Relaxed structures from a DFT study of an adlayer of atomic H on Ni-terminated δ-Ni2Si(100) (axes b < a < c)

They can include metastable forms and reference structures, such as a clean host or a free molecule. Learned potentials proposed many of the starting structures, and made any amorphous part.

A slab (HNi48Si24), relaxed in rev-vdW-DF2 with the first 32 atoms held:
73
Lattice="10.2355 0 0 -0.551 10.2207 0 0 0 22.5" pbc="T T F"
Ni 0.311 1.679 6
Ni 7.85 4.234 6
Ni 5.154 6.789 6
Ni 2.457 9.344 6
Ni 4.737 0.949 6.646
Ni 2.041 3.504 6.646
Ni 9.58 6.059 6.646
Ni 6.883 8.614 6.646
Si 9.008 0.055 6.872
Si 6.311 2.61 6.872
Si 3.615 5.165 6.872
Si 0.918 7.72 6.872
Si 2.542 1.332 7.232
Si -0.155 3.887 7.232
Si 7.384 6.443 7.232
Si 4.687 8.998 7.232
Ni 8.507 2.226 7.459
Ni 5.81 4.782 7.459
Ni 3.114 7.337 7.459
Ni 0.417 9.892 7.459
Ni 6.777 0.401 8.104
Ni 4.081 2.956 8.104
Ni 1.384 5.511 8.104
Ni 8.923 8.067 8.104
Ni 0.762 2.154 8.508
Ni 8.3 4.709 8.508
Ni 5.604 7.264 8.508
Ni 2.907 9.819 8.508
Ni 9.268 0.329 9.154
Ni 6.571 2.884 9.154
Ni 3.874 5.439 9.154
Ni 1.178 7.994 9.154
Si 5.001 1.226 9.354
Si 2.293 3.781 9.371
Si 9.843 6.326 9.371
Si 7.146 8.893 9.354
Si 8.733 2.465 9.793
Si 6.027 5.021 9.787
Si 3.343 7.579 9.791
Si 0.645 10.121 9.787
Ni 2.779 1.578 9.927
Ni 7.617 6.692 9.927
Ni 4.93 9.254 9.926
Ni 0.071 4.125 9.97
Ni 4.478 3.401 10.54
Ni 1.802 5.952 10.533
Ni 9.346 8.487 10.54
Ni 7.221 0.869 10.573
Ni 0.357 1.707 10.992
Ni 7.876 4.281 10.992
Ni 5.188 6.828 11.045
Ni 2.493 9.381 11.045
Ni 4.709 0.92 11.584
Ni 2.004 3.464 11.609
Ni 9.541 6.02 11.609
Ni 6.856 8.585 11.584
Ni 5.782 4.741 12.203
Ni 3.082 7.303 12.215
Ni 0.378 9.862 12.203
Si 2.513 1.309 12.264
Ni 8.488 2.206 12.264
Si 6.247 2.525 12.29
Si -0.164 3.877 12.332
Si 3.549 5.087 12.302
Si 7.363 6.412 12.264
Si 0.844 7.651 12.302
Si 4.666 8.975 12.256
Si 8.375 10.206 12.29
Ni 6.723 0.344 12.929
Ni 4.049 2.907 12.906
Ni 1.363 5.489 12.9
Ni 8.875 8.032 12.906
H 9.223 2.982 13.484

A slab (HNi48Si24), relaxed in rev-vdW-DF2 with the first 32 atoms held:
73
Lattice="10.2355 0 0 -0.551 10.2207 0 0 0 22.5" pbc="T T F"
Ni 0.311 1.679 6
Ni 7.85 4.234 6
Ni 5.154 6.789 6
Ni 2.457 9.344 6
Ni 4.737 0.949 6.646
Ni 2.041 3.504 6.646
Ni 9.58 6.059 6.646
Ni 6.883 8.614 6.646
Si 9.008 0.055 6.872
Si 6.311 2.61 6.872
Si 3.615 5.165 6.872
Si 0.918 7.72 6.872
Si 2.542 1.332 7.232
Si -0.155 3.887 7.232
Si 7.384 6.443 7.232
Si 4.687 8.998 7.232
Ni 8.507 2.226 7.459
Ni 5.81 4.782 7.459
Ni 3.114 7.337 7.459
Ni 0.417 9.892 7.459
Ni 6.777 0.401 8.104
Ni 4.081 2.956 8.104
Ni 1.384 5.511 8.104
Ni 8.923 8.067 8.104
Ni 0.762 2.154 8.508
Ni 8.3 4.709 8.508
Ni 5.604 7.264 8.508
Ni 2.907 9.819 8.508
Ni 9.268 0.329 9.154
Ni 6.571 2.884 9.154
Ni 3.874 5.439 9.154
Ni 1.178 7.994 9.154
Si 4.998 1.22 9.342
Si 2.297 3.779 9.342
Si 9.835 6.336 9.35
Si 7.146 8.885 9.35
Si 8.74 2.47 9.786
Si 6.045 5.029 9.774
Si 3.344 7.583 9.786
Si 0.645 10.133 9.788
Ni 2.781 1.585 9.917
Ni 0.078 4.136 9.936
Ni 7.618 6.69 9.937
Ni 4.923 9.243 9.936
Ni 7.21 0.827 10.529
Ni 4.524 3.424 10.531
Ni 1.786 5.967 10.529
Ni 9.345 8.512 10.544
Ni 0.369 1.728 11.039
Ni 2.502 9.405 11.039
Ni 7.823 4.26 11.068
Ni 5.181 6.763 11.067
Ni 4.71 0.949 11.579
Ni 2.042 3.477 11.578
Ni 9.539 6.016 11.58
Ni 6.842 8.571 11.58
Ni 8.504 2.18 12.201
Si 6.271 2.537 12.17
Si 3.543 5.121 12.17
Ni 3.068 7.332 12.201
Ni 0.397 9.871 12.216
Si 2.544 1.335 12.257
Si -0.166 3.863 12.264
Si 7.349 6.405 12.274
Si 0.826 7.644 12.27
Si 4.664 8.985 12.264
Si 8.386 10.18 12.27
Ni 5.767 4.736 12.415
Ni 6.74 0.368 12.882
Ni 1.353 5.472 12.882
Ni 8.872 8.013 12.9
Ni 4.095 2.971 12.959
H 5.103 4.034 13.74

A slab (HNi48Si24), relaxed in rev-vdW-DF2 with the first 32 atoms held:
73
Lattice="10.2355 0 0 -0.551 10.2207 0 0 0 22.5" pbc="T T F"
Ni 0.311 1.679 6
Ni 7.85 4.234 6
Ni 5.154 6.789 6
Ni 2.457 9.344 6
Ni 4.737 0.949 6.646
Ni 2.041 3.504 6.646
Ni 9.58 6.059 6.646
Ni 6.883 8.614 6.646
Si 9.008 0.055 6.872
Si 6.311 2.61 6.872
Si 3.615 5.165 6.872
Si 0.918 7.72 6.872
Si 2.542 1.332 7.232
Si -0.155 3.887 7.232
Si 7.384 6.443 7.232
Si 4.687 8.998 7.232
Ni 8.507 2.226 7.459
Ni 5.81 4.782 7.459
Ni 3.114 7.337 7.459
Ni 0.417 9.892 7.459
Ni 6.777 0.401 8.104
Ni 4.081 2.956 8.104
Ni 1.384 5.511 8.104
Ni 8.923 8.067 8.104
Ni 0.762 2.154 8.508
Ni 8.3 4.709 8.508
Ni 5.604 7.264 8.508
Ni 2.907 9.819 8.508
Ni 9.268 0.329 9.154
Ni 6.571 2.884 9.154
Ni 3.874 5.439 9.154
Ni 1.178 7.994 9.154
Si 4.997 1.219 9.319
Si 2.297 3.778 9.319
Si 9.836 6.336 9.346
Si 7.146 8.886 9.346
Si 8.737 2.46 9.792
Si 6.033 5.017 9.789
Si 3.334 7.579 9.792
Si 0.641 10.128 9.784
Ni 2.779 1.583 9.929
Ni 0.073 4.136 9.915
Ni 7.614 6.685 9.929
Ni 4.924 9.238 9.915
Ni 7.198 0.833 10.534
Ni 4.492 3.39 10.542
Ni 1.793 5.955 10.534
Ni 9.337 8.504 10.541
Ni 0.363 1.722 11.057
Ni 7.875 4.258 11.051
Ni 5.176 6.815 11.051
Ni 2.497 9.398 11.057
Ni 4.729 0.934 11.537
Ni 2.027 3.495 11.537
Ni 9.546 6.022 11.575
Ni 6.848 8.579 11.574
Ni 8.485 2.179 12.215
Si 6.251 2.533 12.24
Si -0.171 3.857 12.242
Ni 5.763 4.732 12.221
Si 3.541 5.101 12.24
Ni 3.067 7.313 12.215
Si 4.659 8.98 12.242
Ni 0.38 9.852 12.213
Si 2.511 1.3 12.251
Si 7.349 6.406 12.255
Si 0.83 7.637 12.282
Si 8.379 10.183 12.282
Ni 6.729 0.358 12.892
Ni 4.017 2.889 12.929
Ni 1.344 5.461 12.892
Ni 8.867 8.008 12.899
H 3.066 1.886 13.755

A slab (HNi48Si24), relaxed in rev-vdW-DF2 with the first 32 atoms held:
73
Lattice="10.2355 0 0 -0.551 10.2207 0 0 0 22.5" pbc="T T F"
Ni 0.311 1.679 6
Ni 7.85 4.234 6
Ni 5.154 6.789 6
Ni 2.457 9.344 6
Ni 4.737 0.949 6.646
Ni 2.041 3.504 6.646
Ni 9.58 6.059 6.646
Ni 6.883 8.614 6.646
Si 9.008 0.055 6.872
Si 6.311 2.61 6.872
Si 3.615 5.165 6.872
Si 0.918 7.72 6.872
Si 2.542 1.332 7.232
Si -0.155 3.887 7.232
Si 7.384 6.443 7.232
Si 4.687 8.998 7.232
Ni 8.507 2.226 7.459
Ni 5.81 4.782 7.459
Ni 3.114 7.337 7.459
Ni 0.417 9.892 7.459
Ni 6.777 0.401 8.104
Ni 4.081 2.956 8.104
Ni 1.384 5.511 8.104
Ni 8.923 8.067 8.104
Ni 0.762 2.154 8.508
Ni 8.3 4.709 8.508
Ni 5.604 7.264 8.508
Ni 2.907 9.819 8.508
Ni 9.268 0.329 9.154
Ni 6.571 2.884 9.154
Ni 3.874 5.439 9.154
Ni 1.178 7.994 9.154
Si 5 1.225 9.347
Si 9.837 6.331 9.327
Si 2.301 3.778 9.367
Si 7.143 8.889 9.367
Si 8.731 2.457 9.792
Si 6.028 5.018 9.792
Si 3.349 7.578 9.777
Si 0.645 10.14 9.777
Ni 2.779 1.583 9.934
Ni 0.073 4.136 9.929
Ni 7.62 6.683 9.929
Ni 4.925 9.248 9.934
Ni 7.199 0.832 10.544
Ni 4.488 3.4 10.544
Ni 1.822 5.944 10.534
Ni 9.331 8.527 10.534
Ni 0.365 1.73 11.024
Ni 5.202 6.846 11.024
Ni 2.506 9.396 11.043
Ni 7.843 4.226 11.069
Ni 9.521 5.998 11.548
Ni 4.728 0.939 11.575
Ni 2.003 3.504 11.615
Ni 6.885 8.576 11.615
Si 0.928 7.731 11.986
Ni 8.495 2.142 12.229
Si -0.19 3.82 12.238
Ni 5.726 4.766 12.229
Si 7.318 6.404 12.238
Ni 3.119 7.295 12.213
Ni 0.375 9.895 12.213
Si 2.535 1.322 12.262
Si 6.263 2.559 12.283
Si 4.678 8.991 12.262
Si 3.481 5.079 12.366
Si 8.379 10.137 12.366
Ni 6.73 0.371 12.916
Ni 4.053 2.907 12.916
Ni 1.216 5.559 12.905
Ni 8.979 7.901 12.905
H 9.883 6.379 13.245

A slab (H4Ni48Si24), relaxed in rev-vdW-DF2 with the first 32 atoms held:
76
Lattice="10.2355 0 0 -0.551 10.2207 0 0 0 22.5" pbc="T T F"
Ni 0.311 1.679 6
Ni 7.85 4.234 6
Ni 5.154 6.789 6
Ni 2.457 9.344 6
Ni 4.737 0.949 6.646
Ni 2.041 3.504 6.646
Ni 9.58 6.059 6.646
Ni 6.883 8.614 6.646
Si 9.008 0.055 6.872
Si 6.311 2.61 6.872
Si 3.615 5.165 6.872
Si 0.918 7.72 6.872
Si 2.542 1.332 7.232
Si -0.155 3.887 7.232
Si 7.384 6.443 7.232
Si 4.687 8.998 7.232
Ni 8.507 2.226 7.459
Ni 5.81 4.782 7.459
Ni 3.114 7.337 7.459
Ni 0.417 9.892 7.459
Ni 6.777 0.401 8.104
Ni 4.081 2.956 8.104
Ni 1.384 5.511 8.104
Ni 8.923 8.067 8.104
Ni 0.762 2.154 8.508
Ni 8.3 4.709 8.508
Ni 5.604 7.264 8.508
Ni 2.907 9.819 8.508
Ni 9.268 0.329 9.154
Ni 6.571 2.884 9.154
Ni 3.874 5.439 9.154
Ni 1.178 7.994 9.154
Si 4.992 1.218 9.351
Si 2.296 3.773 9.351
Si 9.835 6.328 9.351
Si 7.138 8.883 9.351
Si 8.755 2.488 9.779
Si 6.058 5.043 9.779
Si 3.361 7.598 9.779
Si 0.665 10.153 9.779
Ni 2.784 1.588 9.949
Ni 0.087 4.143 9.949
Ni 7.626 6.698 9.949
Ni 4.93 9.253 9.949
Ni 7.219 0.867 10.507
Ni 4.523 3.423 10.507
Ni 1.826 5.978 10.507
Ni 9.365 8.533 10.507
Ni 0.317 1.685 11.059
Ni 7.856 4.24 11.059
Ni 5.16 6.795 11.059
Ni 2.463 9.351 11.059
Ni 4.715 0.925 11.595
Ni 2.019 3.481 11.595
Ni 9.557 6.036 11.595
Ni 6.861 8.591 11.595
Si 8.96 0.004 12.081
Si 6.263 2.559 12.081
Si 3.567 5.115 12.08
Si 0.87 7.669 12.081
Si 2.542 1.332 12.302
Si -0.155 3.887 12.302
Si 7.384 6.443 12.302
Si 4.688 8.998 12.302
Ni 8.489 2.208 12.37
Ni 5.792 4.763 12.37
Ni 3.096 7.318 12.37
Ni 0.4 9.873 12.37
Ni 6.81 0.435 12.923
Ni 4.113 2.99 12.923
Ni 1.416 5.545 12.923
Ni 8.955 8.101 12.923
H 7.826 1.507 13.693
H 5.129 4.063 13.693
H 2.433 6.618 13.693
H -0.264 9.174 13.693

A slab (H4Ni48Si24), relaxed in rev-vdW-DF2 with the first 32 atoms held:
76
Lattice="10.2355 0 0 -0.551 10.2207 0 0 0 22.5" pbc="T T F"
Ni 0.311 1.679 6
Ni 7.85 4.234 6
Ni 5.154 6.789 6
Ni 2.457 9.344 6
Ni 4.737 0.949 6.646
Ni 2.041 3.504 6.646
Ni 9.58 6.059 6.646
Ni 6.883 8.614 6.646
Si 9.008 0.055 6.872
Si 6.311 2.61 6.872
Si 3.615 5.165 6.872
Si 0.918 7.72 6.872
Si 2.542 1.332 7.232
Si -0.155 3.887 7.232
Si 7.384 6.443 7.232
Si 4.687 8.998 7.232
Ni 8.507 2.226 7.459
Ni 5.81 4.782 7.459
Ni 3.114 7.337 7.459
Ni 0.417 9.892 7.459
Ni 6.777 0.401 8.104
Ni 4.081 2.956 8.104
Ni 1.384 5.511 8.104
Ni 8.923 8.067 8.104
Ni 0.762 2.154 8.508
Ni 8.3 4.709 8.508
Ni 5.604 7.264 8.508
Ni 2.907 9.819 8.508
Ni 9.268 0.329 9.154
Ni 6.571 2.884 9.154
Ni 3.874 5.439 9.154
Ni 1.178 7.994 9.154
Si 4.992 1.218 9.353
Si 2.296 3.773 9.352
Si 9.835 6.328 9.353
Si 7.138 8.883 9.352
Si 8.754 2.488 9.78
Si 6.058 5.043 9.78
Si 3.361 7.598 9.78
Si 0.665 10.153 9.78
Ni 2.784 1.588 9.95
Ni 0.087 4.143 9.95
Ni 7.626 6.698 9.95
Ni 4.929 9.253 9.95
Ni 7.22 0.868 10.509
Ni 4.523 3.423 10.509
Ni 1.826 5.978 10.509
Ni 9.365 8.533 10.509
Ni 0.316 1.683 11.061
Ni 7.855 4.239 11.061
Ni 5.158 6.794 11.061
Ni 2.462 9.35 11.06
Ni 4.714 0.924 11.597
Ni 2.018 3.48 11.596
Ni 9.556 6.035 11.597
Ni 6.861 8.591 11.596
Si 8.96 0.004 12.084
Si 6.261 2.558 12.083
Si 3.566 5.114 12.083
Si 0.868 7.668 12.083
Si 2.54 1.331 12.304
Si -0.156 3.886 12.304
Si 7.382 6.442 12.304
Si 4.687 8.996 12.303
Ni 8.487 2.208 12.374
Ni 5.792 4.761 12.374
Ni 3.094 7.318 12.374
Ni 0.399 9.871 12.374
Ni 6.809 0.434 12.925
Ni 4.111 2.99 12.925
Ni 1.415 5.544 12.925
Ni 8.953 8.1 12.925
H 7.822 1.507 13.697
H 5.128 4.061 13.697
H 2.43 6.617 13.697
H -0.265 9.17 13.697

A slab (H4Ni48Si24), relaxed in rev-vdW-DF2 with the first 32 atoms held:
76
Lattice="10.2355 0 0 -0.551 10.2207 0 0 0 22.5" pbc="T T F"
Ni 0.311 1.679 6
Ni 7.85 4.234 6
Ni 5.154 6.789 6
Ni 2.457 9.344 6
Ni 4.737 0.949 6.646
Ni 2.041 3.504 6.646
Ni 9.58 6.059 6.646
Ni 6.883 8.614 6.646
Si 9.008 0.055 6.872
Si 6.311 2.61 6.872
Si 3.615 5.165 6.872
Si 0.918 7.72 6.872
Si 2.542 1.332 7.232
Si -0.155 3.887 7.232
Si 7.384 6.443 7.232
Si 4.687 8.998 7.232
Ni 8.507 2.226 7.459
Ni 5.81 4.782 7.459
Ni 3.114 7.337 7.459
Ni 0.417 9.892 7.459
Ni 6.777 0.401 8.104
Ni 4.081 2.956 8.104
Ni 1.384 5.511 8.104
Ni 8.923 8.067 8.104
Ni 0.762 2.154 8.508
Ni 8.3 4.709 8.508
Ni 5.604 7.264 8.508
Ni 2.907 9.819 8.508
Ni 9.268 0.329 9.154
Ni 6.571 2.884 9.154
Ni 3.874 5.439 9.154
Ni 1.178 7.994 9.154
Si 5.001 1.221 9.362
Si 2.29 3.774 9.366
Si 9.835 6.323 9.365
Si 7.14 8.892 9.362
Si 8.747 2.479 9.785
Si 6.044 5.04 9.774
Si 3.363 7.6 9.781
Si 0.663 10.139 9.773
Ni 2.789 1.586 9.935
Ni 7.624 6.703 9.935
Ni 0.072 4.127 9.992
Ni 4.934 9.258 9.955
Ni 7.225 0.873 10.55
Ni 4.525 3.412 10.519
Ni 1.822 5.974 10.498
Ni 9.354 8.536 10.52
Ni 0.38 1.67 11.006
Ni 7.839 4.302 11.005
Ni 5.156 6.785 11.066
Ni 2.452 9.346 11.066
Ni 4.688 0.928 11.601
Ni 2.02 3.481 11.618
Ni 9.557 6.037 11.617
Ni 6.865 8.564 11.601
Si 3.575 5.109 12.088
Si 0.864 7.678 12.088
Si 8.924 0.009 12.18
Ni 8.516 2.236 12.234
Si 6.27 2.523 12.18
Si 2.524 1.334 12.289
Si -0.124 3.921 12.346
Si 7.387 6.424 12.288
Si 4.667 8.976 12.295
Ni 5.801 4.74 12.373
Ni 3.087 7.309 12.356
Ni 0.376 9.88 12.374
Ni 6.742 0.363 12.894
Ni 4.106 2.985 12.942
Ni 1.43 5.562 12.943
Ni 8.95 8.093 12.943
H 9.261 3.02 13.464
H 5.095 4.086 13.7
H 2.442 6.631 13.697
H -0.238 9.14 13.702

A slab (H4Ni48Si24), relaxed in rev-vdW-DF2 with the first 32 atoms held:
76
Lattice="10.2355 0 0 -0.551 10.2207 0 0 0 22.5" pbc="T T F"
Ni 0.311 1.679 6
Ni 7.85 4.234 6
Ni 5.154 6.789 6
Ni 2.457 9.344 6
Ni 4.737 0.949 6.646
Ni 2.041 3.504 6.646
Ni 9.58 6.059 6.646
Ni 6.883 8.614 6.646
Si 9.008 0.055 6.872
Si 6.311 2.61 6.872
Si 3.615 5.165 6.872
Si 0.918 7.72 6.872
Si 2.542 1.332 7.232
Si -0.155 3.887 7.232
Si 7.384 6.443 7.232
Si 4.687 8.998 7.232
Ni 8.507 2.226 7.459
Ni 5.81 4.782 7.459
Ni 3.114 7.337 7.459
Ni 0.417 9.892 7.459
Ni 6.777 0.401 8.104
Ni 4.081 2.956 8.104
Ni 1.384 5.511 8.104
Ni 8.923 8.067 8.104
Ni 0.762 2.154 8.508
Ni 8.3 4.709 8.508
Ni 5.604 7.264 8.508
Ni 2.907 9.819 8.508
Ni 9.268 0.329 9.154
Ni 6.571 2.884 9.154
Ni 3.874 5.439 9.154
Ni 1.178 7.994 9.154
Si 4.999 1.225 9.402
Si 2.302 3.78 9.402
Si 9.841 6.335 9.402
Si 7.144 8.89 9.402
Si 8.734 2.466 9.788
Si 6.037 5.021 9.788
Si 3.341 7.576 9.788
Si 0.644 10.131 9.788
Ni 2.78 1.584 9.965
Ni 0.084 4.139 9.965
Ni 7.623 6.694 9.965
Ni 4.926 9.249 9.965
Ni 7.215 0.863 10.568
Ni 4.519 3.418 10.569
Ni 1.822 5.973 10.568
Ni 9.361 8.529 10.569
Ni 0.344 1.714 10.958
Ni 7.883 4.269 10.958
Ni 5.187 6.824 10.958
Ni 2.49 9.379 10.958
Ni 4.686 0.894 11.646
Ni 1.989 3.449 11.646
Ni 9.528 6.004 11.646
Ni 6.831 8.56 11.646
Si 2.522 1.311 12.333
Ni 8.482 2.2 12.259
Si 6.239 2.534 12.307
Si -0.175 3.866 12.333
Ni 5.785 4.755 12.259
Si 3.542 5.089 12.308
Si 7.364 6.421 12.333
Ni 3.088 7.31 12.258
Si 0.846 7.644 12.307
Si 4.667 8.977 12.332
Ni 0.392 9.865 12.258
Si 8.385 10.199 12.308
Ni 6.743 0.365 12.93
Ni 4.047 2.92 12.93
Ni 1.35 5.475 12.93
Ni 8.889 8.031 12.93
H 1.652 0.392 13.484
H 9.19 2.948 13.481
H 6.493 5.504 13.482
H 3.798 8.058 13.481

A slab (H8Ni48Si24), relaxed in rev-vdW-DF2 with the first 32 atoms held:
80
Lattice="10.2355 0 0 -0.551 10.2207 0 0 0 22.5" pbc="T T F"
Ni 0.311 1.679 6
Ni 7.85 4.234 6
Ni 5.154 6.789 6
Ni 2.457 9.344 6
Ni 4.737 0.949 6.646
Ni 2.041 3.504 6.646
Ni 9.58 6.059 6.646
Ni 6.883 8.614 6.646
Si 9.008 0.055 6.872
Si 6.311 2.61 6.872
Si 3.615 5.165 6.872
Si 0.918 7.72 6.872
Si 2.542 1.332 7.232
Si -0.155 3.887 7.232
Si 7.384 6.443 7.232
Si 4.687 8.998 7.232
Ni 8.507 2.226 7.459
Ni 5.81 4.782 7.459
Ni 3.114 7.337 7.459
Ni 0.417 9.892 7.459
Ni 6.777 0.401 8.104
Ni 4.081 2.956 8.104
Ni 1.384 5.511 8.104
Ni 8.923 8.067 8.104
Ni 0.762 2.154 8.508
Ni 8.3 4.709 8.508
Ni 5.604 7.264 8.508
Ni 2.907 9.819 8.508
Ni 9.268 0.329 9.154
Ni 6.571 2.884 9.154
Ni 3.874 5.439 9.154
Ni 1.178 7.994 9.154
Si 4.984 1.209 9.281
Si 2.287 3.764 9.281
Si 9.826 6.319 9.281
Si 7.129 8.874 9.281
Si 8.749 2.482 9.775
Si 6.053 5.037 9.775
Si 3.356 7.593 9.775
Si 0.659 10.148 9.775
Ni 2.774 1.577 9.945
Ni 0.077 4.132 9.945
Ni 7.616 6.688 9.945
Ni 4.92 9.243 9.945
Ni 7.207 0.855 10.498
Ni 4.511 3.41 10.498
Ni 1.814 5.965 10.498
Ni 9.353 8.521 10.498
Ni 0.286 1.652 11.138
Ni 7.825 4.207 11.138
Ni 5.128 6.762 11.138
Ni 2.432 9.317 11.138
Ni 4.706 0.916 11.484
Ni 2.01 3.471 11.484
Ni 9.549 6.027 11.484
Ni 6.852 8.582 11.484
Si 6.241 2.536 12.059
Si 3.545 5.091 12.058
Si 0.848 7.646 12.059
Si 8.387 10.202 12.058
Si 2.498 1.286 12.288
Si -0.199 3.841 12.288
Si 7.34 6.396 12.288
Si 4.644 8.952 12.288
Ni 8.437 2.153 12.464
Ni 5.741 4.708 12.465
Ni 3.044 7.263 12.465
Ni 0.348 9.819 12.465
Ni 6.747 0.369 12.869
Ni 4.051 2.925 12.869
Ni 1.354 5.48 12.869
Ni 8.893 8.035 12.869
H 7.698 1.373 13.761
H 3.115 1.938 13.758
H 5.002 3.928 13.761
H 0.419 4.493 13.758
H 2.305 6.484 13.761
H 7.958 7.048 13.757
H -0.391 9.039 13.761
H 5.261 9.603 13.757

A slab (H8Ni48Si24), relaxed in rev-vdW-DF2 with the first 32 atoms held:
80
Lattice="10.2355 0 0 -0.551 10.2207 0 0 0 22.5" pbc="T T F"
Ni 0.311 1.679 6
Ni 7.85 4.234 6
Ni 5.154 6.789 6
Ni 2.457 9.344 6
Ni 4.737 0.949 6.646
Ni 2.041 3.504 6.646
Ni 9.58 6.059 6.646
Ni 6.883 8.614 6.646
Si 9.008 0.055 6.872
Si 6.311 2.61 6.872
Si 3.615 5.165 6.872
Si 0.918 7.72 6.872
Si 2.542 1.332 7.232
Si -0.155 3.887 7.232
Si 7.384 6.443 7.232
Si 4.687 8.998 7.232
Ni 8.507 2.226 7.459
Ni 5.81 4.782 7.459
Ni 3.114 7.337 7.459
Ni 0.417 9.892 7.459
Ni 6.777 0.401 8.104
Ni 4.081 2.956 8.104
Ni 1.384 5.511 8.104
Ni 8.923 8.067 8.104
Ni 0.762 2.154 8.508
Ni 8.3 4.709 8.508
Ni 5.604 7.264 8.508
Ni 2.907 9.819 8.508
Ni 9.268 0.329 9.154
Ni 6.571 2.884 9.154
Ni 3.874 5.439 9.154
Ni 1.178 7.994 9.154
Si 4.983 1.216 9.32
Si 2.294 3.764 9.319
Si 9.831 6.32 9.291
Si 7.13 8.88 9.291
Si 8.747 2.486 9.77
Si 6.062 5.048 9.78
Si 3.36 7.59 9.77
Si 0.665 10.154 9.76
Ni 2.772 1.575 9.947
Ni 7.631 6.704 9.943
Ni 0.088 4.133 9.955
Ni 4.919 9.253 9.955
Ni 7.195 0.867 10.506
Ni 4.519 3.418 10.495
Ni 1.826 5.953 10.505
Ni 9.383 8.552 10.536
Ni 0.286 1.65 11.074
Ni 7.861 4.223 11.115
Ni 5.142 6.8 11.116
Ni 2.43 9.318 11.074
Ni 9.569 6.039 11.497
Ni 6.864 8.603 11.496
Ni 4.693 0.922 11.553
Ni 2.017 3.458 11.553
Si 6.255 2.545 12.066
Si 3.554 5.106 12.066
Si 0.86 7.668 12.062
Si 8.409 10.216 12.063
Si 2.526 1.316 12.286
Si -0.174 3.852 12.31
Si 7.369 6.428 12.29
Si 4.653 8.976 12.31
Ni 8.461 2.168 12.44
Ni 5.776 4.745 12.372
Ni 3.057 7.288 12.44
Ni 0.376 9.849 12.562
Ni 6.773 0.386 12.891
Ni 4.099 2.977 12.905
Ni 1.37 5.505 12.891
Ni 8.91 8.054 12.896
H 1.79 0.542 13.577
H 5.098 4.033 13.684
H 7.76 1.403 13.753
H 0.403 4.557 13.779
H 2.333 6.546 13.753
H 7.968 7.057 13.771
H -0.374 9.055 13.804
H 5.327 9.589 13.779

A slab (H8Ni48Si24), relaxed in rev-vdW-DF2 with the first 32 atoms held:
80
Lattice="10.2355 0 0 -0.551 10.2207 0 0 0 22.5" pbc="T T F"
Ni 0.311 1.679 6
Ni 7.85 4.234 6
Ni 5.154 6.789 6
Ni 2.457 9.344 6
Ni 4.737 0.949 6.646
Ni 2.041 3.504 6.646
Ni 9.58 6.059 6.646
Ni 6.883 8.614 6.646
Si 9.008 0.055 6.872
Si 6.311 2.61 6.872
Si 3.615 5.165 6.872
Si 0.918 7.72 6.872
Si 2.542 1.332 7.232
Si -0.155 3.887 7.232
Si 7.384 6.443 7.232
Si 4.687 8.998 7.232
Ni 8.507 2.226 7.459
Ni 5.81 4.782 7.459
Ni 3.114 7.337 7.459
Ni 0.417 9.892 7.459
Ni 6.777 0.401 8.104
Ni 4.081 2.956 8.104
Ni 1.384 5.511 8.104
Ni 8.923 8.067 8.104
Ni 0.762 2.154 8.508
Ni 8.3 4.709 8.508
Ni 5.604 7.264 8.508
Ni 2.907 9.819 8.508
Ni 9.268 0.329 9.154
Ni 6.571 2.884 9.154
Ni 3.874 5.439 9.154
Ni 1.178 7.994 9.154
Si 4.981 1.209 9.306
Si 2.288 3.761 9.306
Si 9.832 6.326 9.306
Si 7.136 8.881 9.306
Si 8.746 2.481 9.767
Si 6.06 5.045 9.786
Si 3.355 7.59 9.767
Si 0.671 10.16 9.758
Ni 7.628 6.7 9.915
Ni 2.773 1.577 9.987
Ni 0.074 4.141 9.956
Ni 4.928 9.24 9.956
Ni 7.203 0.854 10.505
Ni 4.516 3.416 10.494
Ni 1.813 5.96 10.505
Ni 9.396 8.566 10.532
Ni 0.284 1.665 11.077
Ni 7.84 4.21 11.106
Ni 5.13 6.778 11.106
Ni 2.445 9.317 11.077
Ni 4.708 0.908 11.525
Ni 2.002 3.473 11.525
Ni 9.538 6.034 11.526
Ni 6.86 8.572 11.526
Si 6.256 2.542 12.05
Si 3.55 5.106 12.05
Si 0.849 7.665 12.058
Si 8.405 10.204 12.059
Si 7.348 6.405 12.24
Si -0.184 3.851 12.312
Si 4.653 8.966 12.312
Si 2.548 1.339 12.36
Ni 8.454 2.162 12.431
Ni 5.756 4.724 12.429
Ni 3.052 7.281 12.431
Ni 0.396 9.869 12.515
Ni 6.777 0.374 12.889
Ni 4.081 2.957 12.876
Ni 1.357 5.51 12.889
Ni 8.916 8.059 12.896
H 1.745 0.493 13.59
H 7.74 1.423 13.748
H 2.353 6.528 13.748
H -0.337 9.095 13.735
H 5.036 3.966 13.751
H 0.412 4.548 13.781
H 5.317 9.598 13.781
H 3.243 2.071 13.86
